Relaxed structures: FrInO2

One point defect at a time was put into FrInO2: O vacancy; In vacancy; Fr vacancy. The perfect cell has 32 atoms. Its lattice was held, and the atoms relaxed.

A neutral O vacancy in FrInO2 (I-42d), 32-atom cell, relaxed in r2SCAN:
{"group": "C2", "cell": {"a": 12.792, "b": 12.792, "c": 10.683, "beta": 126.78}, "sites": [["Fr", "4c", 0.1814, 0.4326, 0.6046], ["Fr", "4c", 0.1853, 0.9391, 0.6421], ["Fr", "4c", 0.1895, 0.687, 0.1276], ["Fr", "4c", 0.1919, 0.1889, 0.1267], ["In", "4c", 0.0552, 0.9353, 0.9049], ["In", "4c", 0.0621, 0.6895, 0.374], ["In", "4c", 0.0634, 0.183, 0.3682], ["In", "4c", 0.0658, 0.4379, 0.8743], ["O", "2a", 0, 0.4899, 0], ["O", "2b", 0, 0.2223, 0.5], ["O", "2b", 0, 0.7469, 0.5], ["O", "4c", 0.0549, 0.0693, 0.7925], ["O", "4c", 0.0579, 0.815, 0.251], ["O", "4c", 0.0604, 0.5649, 0.7514], ["O", "4c", 0.0629, 0.3194, 0.2639], ["O", "4c", 0.2451, 0.8815, 0.0006], ["O", "4c", 0.2478, 0.6272, 0.497]]}

A neutral O vacancy in FrInO2 (I-42d), 32-atom cell, relaxed in PBEsol:
{"group": "C2", "cell": {"a": 12.713, "b": 12.713, "c": 10.556, "beta": 127.03}, "sites": [["Fr", "4c", 0.1812, 0.4328, 0.606], ["Fr", "4c", 0.1857, 0.9392, 0.6418], ["Fr", "4c", 0.1892, 0.6872, 0.1273], ["Fr", "4c", 0.1917, 0.1887, 0.1265], ["In", "4c", 0.0556, 0.9354, 0.9047], ["In", "4c", 0.0624, 0.6892, 0.3742], ["In", "4c", 0.0635, 0.1833, 0.3683], ["In", "4c", 0.0657, 0.438, 0.8743], ["O", "2a", 0, 0.495, 0], ["O", "2b", 0, 0.2291, 0.5], ["O", "2b", 0, 0.751, 0.5], ["O", "4c", 0.0608, 0.0699, 0.7939], ["O", "4c", 0.0636, 0.8148, 0.2523], ["O", "4c", 0.0649, 0.5649, 0.7514], ["O", "4c", 0.0681, 0.3198, 0.2644], ["O", "4c", 0.2451, 0.8768, 0.9995], ["O", "4c", 0.248, 0.6225, 0.4974]]}

A neutral In vacancy in FrInO2 (I-42d), 32-atom cell, spin-polarized, relaxed in r2SCAN:
{"group": "I-4", "cell": {"a": 9.045, "c": 17.114}, "sites": [["Fr", "4e", 0, 0, 0.2395], ["Fr", "4f", 0, 0.5, 0.5029], ["Fr", "8g", 0.2279, 0.2307, 0.3817], ["In", "2a", 0, 0, 0], ["In", "2c", 0, 0.5, 0.25], ["In", "2d", 0, 0.5, 0.75], ["In", "8g", 0.2371, 0.2419, 0.1272], ["O", "8g", 0.0482, 0.1816, 0.0682], ["O", "8g", 0.0589, 0.6832, 0.8146], ["O", "8g", 0.0724, 0.6837, 0.3104], ["O", "8g", 0.09, 0.2147, 0.5511]]}

A neutral In vacancy in FrInO2 (I-42d), 32-atom cell, spin-polarized, relaxed in PBEsol:
{"group": "I-4", "cell": {"a": 8.99, "c": 16.854}, "sites": [["Fr", "4e", 0, 0, 0.2384], ["Fr", "4f", 0, 0.5, 0.5109], ["Fr", "8g", 0.2209, 0.2321, 0.3826], ["In", "2a", 0, 0, 0], ["In", "2c", 0, 0.5, 0.25], ["In", "2d", 0, 0.5, 0.75], ["In", "8g", 0.2373, 0.2398, 0.1262], ["O", "8g", 0.0423, 0.1852, 0.0688], ["O", "8g", 0.0517, 0.6883, 0.8143], ["O", "8g", 0.0733, 0.6882, 0.3089], ["O", "8g", 0.0866, 0.2265, 0.5504]]}

A neutral Fr vacancy in FrInO2 (I-42d), 32-atom cell, spin-polarized, relaxed in r2SCAN:
{"group": "I-4", "cell": {"a": 9.045, "c": 17.114}, "sites": [["Fr", "2b", 0, 0, 0.5], ["Fr", "2c", 0, 0.5, 0.25], ["Fr", "2d", 0, 0.5, 0.75], ["Fr", "8g", 0.2208, 0.7732, 0.8888], ["In", "4e", 0, 0, 0.2584], ["In", "4f", 0, 0.5, 0.5011], ["In", "8g", 0.2465, 0.7526, 0.1261], ["O", "8g", 0.0614, 0.1856, 0.3191], ["O", "8g", 0.0692, 0.6777, 0.5663], ["O", "8g", 0.0722, 0.6805, 0.0599], ["O", "8g", 0.0757, 0.1806, 0.8035]]}

A neutral Fr vacancy in FrInO2 (I-42d), 32-atom cell, spin-polarized, relaxed in PBEsol:
{"group": "I-4", "cell": {"a": 8.99, "c": 16.854}, "sites": [["Fr", "2b", 0, 0, 0.5], ["Fr", "2c", 0, 0.5, 0.25], ["Fr", "2d", 0, 0.5, 0.75], ["Fr", "8g", 0.2221, 0.7712, 0.8882], ["In", "4e", 0, 0, 0.2584], ["In", "4f", 0, 0.5, 0.5009], ["In", "8g", 0.2465, 0.7525, 0.1259], ["O", "8g", 0.0571, 0.1898, 0.3192], ["O", "8g", 0.0644, 0.6827, 0.5662], ["O", "8g", 0.0675, 0.686, 0.0593], ["O", "8g", 0.071, 0.1857, 0.8034]]}
